Relaxed structures from a DFT study of these cases:
- the reaction Si(Me2amd)* + H(Me2amd)(g) → Si(Me2amd)2* + H* (on O) (Me2amd = N,N'-dimethylacetamidinate) at a top Si atom (originally bonded to 4 O) on amorphous SiO2 with 1.4 free OH per nm²
- a top Si atom (originally bonded to 4 O) carrying 1 Me2amd (the surface has 1 H on its O atoms; Me2amd = N,N'-dimethylacetamidinate) on amorphous SiO2 with 1.4 free OH per nm²
- a top Si atom (originally bonded to 4 O) carrying 2 Me2amd (the surface has 2 H on its O atoms; Me2amd = N,N'-dimethylacetamidinate) on amorphous SiO2 with 1.4 free OH per nm²

They can include metastable forms and reference structures, such as a clean host or a free molecule. Learned potentials proposed many of the starting structures, and made any amorphous part.

A slab (C8H28N4O58Si29), relaxed in r2SCAN+rVV10 with the first 34 atoms held:
127
Lattice="12.0481 0 0 -0.1842 12.0409 0 0 0 30" pbc="T T F"
H 6.495 8.504 6
H 1.397 2.37 6.221
H 5.891 4.253 6.189
H 11.44 11.547 6.235
O 0.269 11.591 6.618
O 0.771 2.226 6.933
O 8.161 3.645 7.092
H 10.633 4.226 7.212
Si 6.606 3.958 7.436
Si 6.571 8.685 7.449
Si 0.771 0.764 7.654
O 7.192 10.182 7.744
H 2.94 4.14 7.884
Si 9.444 3.98 8.027
O 5.941 2.668 8.148
O 7.549 7.546 8.092
O 5.076 8.57 8.086
O 2.237 0.405 8.21
O 6.488 5.182 8.481
O 9.145 0.083 8.704
O 11.695 0.874 8.784
O 9.067 5.368 8.81
O 3.884 10.753 8.875
O 9.703 2.679 8.951
Si 7.654 6.183 8.968
Si 7.948 10.878 9.001
Si 3.326 0.06 9.346
Si 10.2 1.178 9.301
Si 4.285 9.267 9.312
O 8.806 9.659 9.647
O 2.968 8.441 9.835
O 6.863 11.426 10.101
O 5.329 9.28 10.562
O 2.308 11.819 10.685
Si 3.038 4.289 9.376
O 4.472 1.136 9.633
Si 5.364 2.459 9.624
O 3.103 5.88 9.567
O 4.408 3.687 10.029
O 1.805 3.65 10.233
O 7.325 6.377 10.545
O 6.686 2.357 10.551
Si 2.889 7.049 10.635
O 10.368 1.052 10.878
O 1.466 6.89 11.348
Si 9.113 9.439 11.263
O 9.092 3.192 11.612
O 11.722 3.222 11.705
O 4.137 7.102 11.688
O 8.972 7.897 11.723
O 10.552 10.022 11.676
Si 7.045 11.527 11.701
Si 7.673 2.454 11.794
Si 1.298 3.35 11.757
Si 10.438 2.283 11.931
Si 5.039 8.445 11.946
Si 7.663 6.979 12.017
Si 1.947 0.278 12.147
O 7.965 10.273 12.071
O 8.124 0.853 12.18
O 1.94 1.928 12.236
H 10.931 5.449 12.328
O 0.254 11.816 12.448
O 6.443 7.932 12.526
O 5.716 11.812 12.572
O 1.58 4.666 12.704
Si 0.958 6.213 12.739
O 11.386 6.161 12.788
O 4.219 9.405 12.916
O 6.871 3.017 13.035
Si 11.228 10.707 12.999
O 7.801 5.832 13.163
O 2.77 11.675 13.244
O 10.315 1.619 13.36
H 5.059 6.052 13.602
O 0.047 9.583 13.761
Si 9.097 0.561 13.925
O 1.41 7.232 13.912
O 9.998 11.334 13.897
Si 3.526 10.424 13.959
H 10.738 3.917 14.186
H 10.215 7.169 14.176
Si 5.95 12.005 14.229
O 7.535 11.628 14.369
O 5.44 5.843 14.457
Si 7.119 2.621 14.608
Si 7.033 5.591 14.624
O 9.728 7.891 14.601
Si 1.069 8.674 14.649
O 5.948 1.482 14.832
O 2.465 9.541 14.794
O 4.767 11.065 14.839
O 8.515 1.839 14.86
H 0.132 4.244 15.148
C 11.091 4.113 15.195
O 7.146 4.078 15.284
N 10.396 5.269 15.708
O 7.649 6.604 15.709
H 10.88 3.207 15.774
Si 8.981 7.511 15.988
O 0.457 8.368 16.091
H 11.627 8.815 16.313
H 6.399 9.806 16.279
H 11.187 11.88 16.35
N 8.341 9.009 16.641
H 6.452 8.147 16.847
N 10.451 9.935 16.789
C 10.697 5.738 16.864
C 9.171 10.073 16.907
H 9.289 0.173 17.031
C 6.915 9.122 16.956
H 0.294 10.745 17.048
C 11.303 11.072 17.085
H 7.513 11.463 17.086
H 0.281 4.43 17.326
N 9.967 6.839 17.257
C 8.546 11.353 17.393
C 11.761 5.232 17.787
H 0.396 6.045 18.043
H 6.76 9.46 17.983
H 11.124 11.497 18.079
H 8.582 11.387 18.487
C 10.146 7.403 18.584
H 11.329 4.859 18.718
H 11.128 7.869 18.702
H 9.391 8.167 18.748
H 10.021 6.638 19.354

A slab (C8H28N4O58Si29), relaxed in r2SCAN+rVV10 with the first 34 atoms held:
127
Lattice="12.0481 0 0 -0.1842 12.0409 0 0 0 30" pbc="T T F"
H 6.495 8.504 6
H 1.397 2.37 6.221
H 5.891 4.253 6.189
H 11.44 11.547 6.235
O 0.269 11.591 6.618
O 0.771 2.226 6.933
O 8.161 3.645 7.092
H 10.633 4.226 7.212
Si 6.606 3.958 7.436
Si 6.571 8.685 7.449
Si 0.771 0.764 7.654
O 7.192 10.182 7.744
H 2.94 4.14 7.884
Si 9.444 3.98 8.027
O 5.941 2.668 8.148
O 7.549 7.546 8.092
O 5.076 8.57 8.086
O 2.237 0.405 8.21
O 6.488 5.182 8.481
O 9.145 0.083 8.704
O 11.695 0.874 8.784
O 9.067 5.368 8.81
O 3.884 10.753 8.875
O 9.703 2.679 8.951
Si 7.654 6.183 8.968
Si 7.948 10.878 9.001
Si 3.326 0.06 9.346
Si 10.2 1.178 9.301
Si 4.285 9.267 9.312
O 8.806 9.659 9.647
O 2.968 8.441 9.835
O 6.863 11.426 10.101
O 5.329 9.28 10.562
O 2.308 11.819 10.685
Si 3.041 4.294 9.376
O 4.469 1.137 9.633
Si 5.361 2.458 9.622
O 3.11 5.885 9.561
O 4.412 3.69 10.029
O 1.812 3.664 10.239
O 6.683 2.333 10.547
O 7.324 6.39 10.543
Si 2.881 7.048 10.633
O 10.343 1.046 10.883
O 1.455 6.895 11.335
Si 9.119 9.434 11.256
O 9.073 3.185 11.615
O 11.729 3.175 11.681
O 4.132 7.098 11.688
O 10.566 10.012 11.66
Si 7.043 11.514 11.7
Si 7.662 2.446 11.792
Si 1.284 3.368 11.756
O 8.968 7.903 11.753
Si 10.428 2.289 11.931
Si 5.031 8.441 11.943
Si 7.656 6.974 12.02
Si 1.968 0.304 12.145
O 7.977 10.272 12.069
O 8.115 0.842 12.2
O 1.959 1.95 12.24
O 0.275 11.825 12.446
O 6.436 7.933 12.529
O 5.715 11.781 12.576
O 1.523 4.689 12.707
Si 0.912 6.245 12.728
O 11.356 6.168 12.738
O 4.198 9.397 12.908
O 6.84 2.997 13.027
Si 11.242 10.725 12.968
O 7.762 5.819 13.162
O 2.79 11.697 13.242
H 10.847 6.781 13.298
O 10.302 1.63 13.369
H 5.023 6.101 13.644
O 0.005 9.583 13.78
Si 9.08 0.558 13.902
O 1.437 7.258 13.895
O 9.988 11.326 13.857
Si 3.525 10.428 13.95
H 9.962 4.439 14.07
Si 5.951 11.971 14.233
O 7.537 11.601 14.376
O 5.41 5.843 14.484
Si 7.082 2.593 14.595
Si 6.998 5.566 14.62
O 9.828 7.85 14.63
Si 1.073 8.679 14.643
H 9.932 8.811 14.658
O 5.923 1.448 14.825
H 11.557 4.285 14.785
O 2.444 9.575 14.788
O 4.772 11.031 14.845
O 8.482 1.819 14.851
C 10.491 4.368 15.018
O 7.104 4.048 15.276
H 10.166 3.454 15.518
O 7.679 6.529 15.707
N 10.195 5.543 15.805
Si 9.111 7.277 16.008
O 0.473 8.356 16.089
H 11.642 8.812 16.31
H 6.404 9.518 16.321
H 11.011 11.911 16.283
N 8.391 8.825 16.671
N 10.44 9.89 16.667
H 0.243 10.817 16.8
C 9.156 9.928 16.893
C 11.24 11.069 16.95
C 10.674 5.769 16.988
H 6.546 7.899 16.984
C 6.97 8.895 17.02
H 7.473 11.277 17.061
H 9.23 0.016 17.195
H 0.01 4.156 17.155
C 8.483 11.16 17.44
N 10.055 6.871 17.474
C 11.724 5.022 17.72
H 0.526 5.688 17.89
H 6.825 9.289 18.029
H 11.133 11.422 17.982
H 8.424 11.096 18.532
H 11.377 8.029 18.645
H 11.358 4.698 18.696
C 10.408 7.524 18.709
H 9.65 8.27 18.938
H 10.434 6.806 19.533

A slab (C8H28N4O58Si29), relaxed in r2SCAN+rVV10 with the first 34 atoms held:
127
Lattice="12.0481 0 0 -0.1842 12.0409 0 0 0 30" pbc="T T F"
H 6.495 8.504 6
H 1.397 2.37 6.221
H 5.891 4.253 6.189
H 11.44 11.547 6.235
O 0.269 11.591 6.618
O 0.771 2.226 6.933
O 8.161 3.645 7.092
H 10.633 4.226 7.212
Si 6.606 3.958 7.436
Si 6.571 8.685 7.449
Si 0.771 0.764 7.654
O 7.192 10.182 7.744
H 2.94 4.14 7.884
Si 9.444 3.98 8.027
O 5.941 2.668 8.148
O 7.549 7.546 8.092
O 5.076 8.57 8.086
O 2.237 0.405 8.21
O 6.488 5.182 8.481
O 9.145 0.083 8.704
O 11.695 0.874 8.784
O 9.067 5.368 8.81
O 3.884 10.753 8.875
O 9.703 2.679 8.951
Si 7.654 6.183 8.968
Si 7.948 10.878 9.001
Si 3.326 0.06 9.346
Si 10.2 1.178 9.301
Si 4.285 9.267 9.312
O 8.806 9.659 9.647
O 2.968 8.441 9.835
O 6.863 11.426 10.101
O 5.329 9.28 10.562
O 2.308 11.819 10.685
Si 3.053 4.291 9.372
O 3.126 5.883 9.542
O 4.47 1.135 9.634
Si 5.367 2.453 9.622
O 4.422 3.688 10.029
O 1.824 3.662 10.234
O 6.702 2.318 10.523
O 7.323 6.429 10.532
Si 2.886 7.041 10.616
O 10.352 1.059 10.884
O 1.443 6.868 11.293
Si 9.112 9.448 11.266
O 9.076 3.198 11.605
O 11.74 3.187 11.666
Si 1.296 3.358 11.749
O 4.121 7.104 11.674
O 10.555 10.019 11.69
Si 7.046 11.531 11.701
Si 7.668 2.452 11.777
O 8.977 7.911 11.802
Si 10.434 2.312 11.927
Si 5.021 8.434 11.943
Si 7.64 6.973 12.018
Si 1.972 0.296 12.148
O 7.966 10.276 12.076
O 8.128 0.852 12.192
O 1.953 1.938 12.234
O 6.431 7.938 12.549
O 0.295 11.79 12.479
O 5.728 11.798 12.589
O 1.57 4.67 12.707
Si 0.954 6.21 12.699
H 10.803 6.758 12.659
O 11.398 6.008 12.767
O 4.215 9.398 12.923
O 6.815 3.002 12.986
Si 11.231 10.722 13.013
O 7.777 5.803 13.11
O 2.828 11.721 13.23
O 10.313 1.664 13.37
O 1.434 7.275 13.832
O -0.037 9.549 13.817
Si 9.088 0.606 13.917
Si 3.546 10.452 13.946
O 9.998 11.37 13.891
Si 5.961 12.001 14.247
O 7.551 11.652 14.401
Si 7.049 2.642 14.562
Si 1.099 8.681 14.631
O 5.912 1.48 14.824
O 8.469 1.898 14.82
Si 7.628 5.566 14.753
H 6.372 7.402 14.768
O 2.436 9.617 14.764
O 4.79 11.043 14.85
H 9.057 8.488 15.017
H 11.331 5.82 15.095
O 6.995 4.102 15.224
O 9.113 5.702 15.289
O 6.551 6.642 15.326
H 10.761 2.895 15.86
O 11.446 6.019 16.032
C 9.101 8.857 16.045
H 9.785 9.708 16.048
O 0.596 8.328 16.105
H 0.151 7.427 16.159
H 8.097 9.211 16.307
Si 9.896 5.956 16.792
C 10.777 3.029 16.946
N 9.555 7.794 16.9
H 11.816 3.168 17.252
N 9.995 4.171 17.333
H 10.4 2.112 17.405
H 7.955 2.235 17.74
N 8.328 5.405 17.807
C 8.796 4.174 17.904
H 6.232 5.505 18.021
C 10.269 7.938 18.012
H 11.438 9.68 18.106
H 7.118 7.002 18.262
C 7.149 5.928 18.442
N 10.659 6.729 18.37
C 8.112 2.998 18.507
H 9.757 9.918 18.604
C 10.604 9.234 18.655
H 7.148 3.276 18.926
H 0.405 5.954 19.088
H 8.728 2.549 19.287
H 7.149 5.763 19.526
C 11.499 6.342 19.46
H 10.902 9.108 19.693
H 11.025 5.548 20.044
H 11.713 7.177 20.132

A slab (C8H28N4O58Si29), relaxed in r2SCAN+rVV10 with the first 34 atoms held:
127
Lattice="12.0481 0 0 -0.1842 12.0409 0 0 0 30" pbc="T T F"
H 6.495 8.504 6
H 1.397 2.37 6.221
H 5.891 4.253 6.189
H 11.44 11.547 6.235
O 0.269 11.591 6.618
O 0.771 2.226 6.933
O 8.161 3.645 7.092
H 10.633 4.226 7.212
Si 6.606 3.958 7.436
Si 6.571 8.685 7.449
Si 0.771 0.764 7.654
O 7.192 10.182 7.744
H 2.94 4.14 7.884
Si 9.444 3.98 8.027
O 5.941 2.668 8.148
O 7.549 7.546 8.092
O 5.076 8.57 8.086
O 2.237 0.405 8.21
O 6.488 5.182 8.481
O 9.145 0.083 8.704
O 11.695 0.874 8.784
O 9.067 5.368 8.81
O 3.884 10.753 8.875
O 9.703 2.679 8.951
Si 7.654 6.183 8.968
Si 7.948 10.878 9.001
Si 3.326 0.06 9.346
Si 10.2 1.178 9.301
Si 4.285 9.267 9.312
O 8.806 9.659 9.647
O 2.968 8.441 9.835
O 6.863 11.426 10.101
O 5.329 9.28 10.562
O 2.308 11.819 10.685
Si 3.045 4.293 9.373
O 4.469 1.137 9.633
Si 5.363 2.458 9.622
O 3.117 5.883 9.567
O 4.417 3.692 10.028
O 1.816 3.65 10.223
O 6.682 2.336 10.549
O 7.311 6.413 10.529
Si 2.863 7.048 10.631
O 10.353 1.057 10.884
O 1.422 6.876 11.306
Si 9.119 9.443 11.264
O 9.077 3.198 11.594
O 11.736 3.19 11.668
Si 1.293 3.361 11.742
O 4.104 7.112 11.703
O 10.562 10.016 11.686
Si 7.053 11.53 11.701
Si 7.672 2.453 11.785
O 8.971 7.907 11.757
Si 10.432 2.31 11.924
Si 5.025 8.448 11.946
Si 7.654 6.984 12.003
Si 1.969 0.298 12.147
O 7.975 10.279 12.074
O 8.125 0.855 12.195
O 1.949 1.941 12.232
O 6.426 7.925 12.53
O 0.295 11.788 12.477
O 5.73 11.797 12.587
O 1.566 4.681 12.685
Si 0.921 6.218 12.716
O 11.371 6.039 12.801
O 4.214 9.412 12.92
O 6.86 3.007 13.026
Si 11.235 10.714 13.007
O 7.758 5.796 13.105
O 2.821 11.723 13.234
H 10.827 6.68 13.279
O 10.304 1.668 13.37
H 4.895 5.968 13.353
O 1.444 7.277 13.838
O -0.033 9.552 13.829
Si 9.101 0.592 13.928
O 10.004 11.364 13.882
Si 3.539 10.455 13.95
O 5.26 5.534 14.13
Si 5.966 11.998 14.24
O 7.554 11.644 14.397
Si 6.839 5.53 14.458
Si 7.094 2.619 14.598
Si 1.098 8.676 14.644
O 5.936 1.475 14.834
O 9.548 7.856 14.829
O 2.441 9.611 14.774
O 8.502 1.868 14.873
O 4.785 11.056 14.851
H 10.085 8.615 15.143
H 0.089 4.403 15.244
O 7.08 4.096 15.257
O 7.266 6.678 15.501
H 1.29 5.577 15.799
C 0.389 5.038 16.087
Si 8.555 7.504 16.066
O 0.597 8.328 16.113
H 0.013 7.509 16.26
H 10.37 3.512 16.415
N 11.406 6.004 16.429
H 10.644 11.798 16.526
H 5.87 9.701 16.599
N 7.818 8.879 16.833
N 9.878 9.833 16.774
H 11.824 10.518 16.838
H 0.644 4.379 16.923
H 5.942 7.978 16.929
C 10.324 5.569 16.967
C 8.646 9.953 17.113
C 10.829 10.876 17.093
N 9.285 6.452 17.246
C 6.398 8.934 17.169
C 10.115 4.112 17.291
H 7.093 11.422 17.322
H 9.087 3.887 17.561
C 8.034 11.142 17.794
H 8.706 11.994 17.76
H 10.773 3.79 18.102
H 7.607 5.38 18.058
H 6.248 9.126 18.235
H 10.831 11.133 18.159
C 8.382 6.098 18.348
H 7.89 7.007 18.694
H 7.815 10.916 18.841
H 8.948 5.693 19.187

A slab (C8H28N4O58Si29), relaxed in r2SCAN+rVV10 with the first 34 atoms held:
127
Lattice="12.0481 0 0 -0.1842 12.0409 0 0 0 30" pbc="T T F"
H 6.495 8.504 6
H 1.397 2.37 6.221
H 5.891 4.253 6.189
H 11.44 11.547 6.235
O 0.269 11.591 6.618
O 0.771 2.226 6.933
O 8.161 3.645 7.092
H 10.633 4.226 7.212
Si 6.606 3.958 7.436
Si 6.571 8.685 7.449
Si 0.771 0.764 7.654
O 7.192 10.182 7.744
H 2.94 4.14 7.884
Si 9.444 3.98 8.027
O 5.941 2.668 8.148
O 7.549 7.546 8.092
O 5.076 8.57 8.086
O 2.237 0.405 8.21
O 6.488 5.182 8.481
O 9.145 0.083 8.704
O 11.695 0.874 8.784
O 9.067 5.368 8.81
O 3.884 10.753 8.875
O 9.703 2.679 8.951
Si 7.654 6.183 8.968
Si 7.948 10.878 9.001
Si 3.326 0.06 9.346
Si 10.2 1.178 9.301
Si 4.285 9.267 9.312
O 8.806 9.659 9.647
O 2.968 8.441 9.835
O 6.863 11.426 10.101
O 5.329 9.28 10.562
O 2.308 11.819 10.685
Si 2.901 4.279 9.38
Si 5.32 2.523 9.63
O 2.966 5.87 9.587
O 4.487 1.141 9.652
O 4.269 3.681 9.999
O 1.664 3.641 10.258
O 7.346 6.465 10.532
O 6.571 2.729 10.626
Si 2.887 7.058 10.648
O 10.428 1.047 10.896
Si 9.18 9.494 11.249
O 1.497 6.966 11.44
O 9.154 3.234 11.613
O 10.695 9.955 11.58
O 4.173 7.102 11.652
Si 7.14 11.624 11.665
O 8.066 0.987 11.784
Si 7.689 2.551 11.761
Si 1.264 3.311 11.819
O 9.012 7.966 11.804
Si 5.048 8.448 11.932
Si 10.352 2.197 12.044
O 11.738 3.018 12.012
Si 7.67 7.045 12.001
O 8.13 10.416 12.086
Si 2.057 0.298 12.166
O 2.051 1.936 12.256
O 6.478 8.029 12.531
O 0.383 11.781 12.502
H 10.915 6.854 12.61
O 5.854 11.802 12.632
O 1.589 4.649 12.731
O 11.463 6.094 12.831
Si 1.025 6.2 12.79
O 4.26 9.399 12.936
Si 11.428 10.568 12.903
O 7.756 5.91 13.128
O 7.133 2.982 13.167
O 2.916 11.722 13.251
O 10.016 1.544 13.502
O 0.254 9.383 13.582
O 10.261 11.066 13.915
O 1.609 7.137 14.008
Si 3.68 10.481 13.974
Si 6.251 0.091 14.24
Si 9.521 0.274 14.422
H 11.043 4.372 14.436
O 7.702 11.975 14.431
Si 1.289 8.631 14.591
Si 6.786 2.925 14.734
Si 7.289 5.655 14.697
H 6.424 7.702 14.658
O 5.849 1.566 14.81
O 2.588 9.611 14.819
O 4.942 11.087 14.849
H -0.018 2.982 14.924
O 6.179 4.438 14.903
C 11.551 3.902 15.275
O 6.638 7.017 15.298
O 8.611 5.201 15.469
H 0.281 4.593 15.623
O 7.993 2.749 15.784
O 9.938 0.488 15.967
O 0.608 8.369 16.041
N 10.579 3.634 16.301
H 9.394 1.134 16.444
H 0.374 9.146 16.552
Si 8.797 4.016 16.681
H 10.163 7.006 16.962
H 0.059 1.264 17.334
C 10.744 2.865 17.36
H 0.822 2.854 17.471
H 5.823 3.081 17.589
H 5.242 4.745 17.631
C -0.025 2.252 17.796
N 7.33 4.48 17.763
N 9.544 2.725 17.919
C 10.175 6.503 17.935
C 5.985 4.057 18.047
N 9.234 5.416 17.952
H 11.187 6.125 18.094
C 7.981 5.476 18.358
H 6.905 7.271 18.622
H 9.96 7.243 18.711
H 0.009 2.129 18.877
H 5.804 3.95 19.122
C 7.362 6.496 19.244
C 9.294 2.325 19.276
H 8.256 2 19.364
H 9.931 1.49 19.579
H 6.574 6.054 19.851
H 8.099 6.964 19.894
H 9.446 3.152 19.983
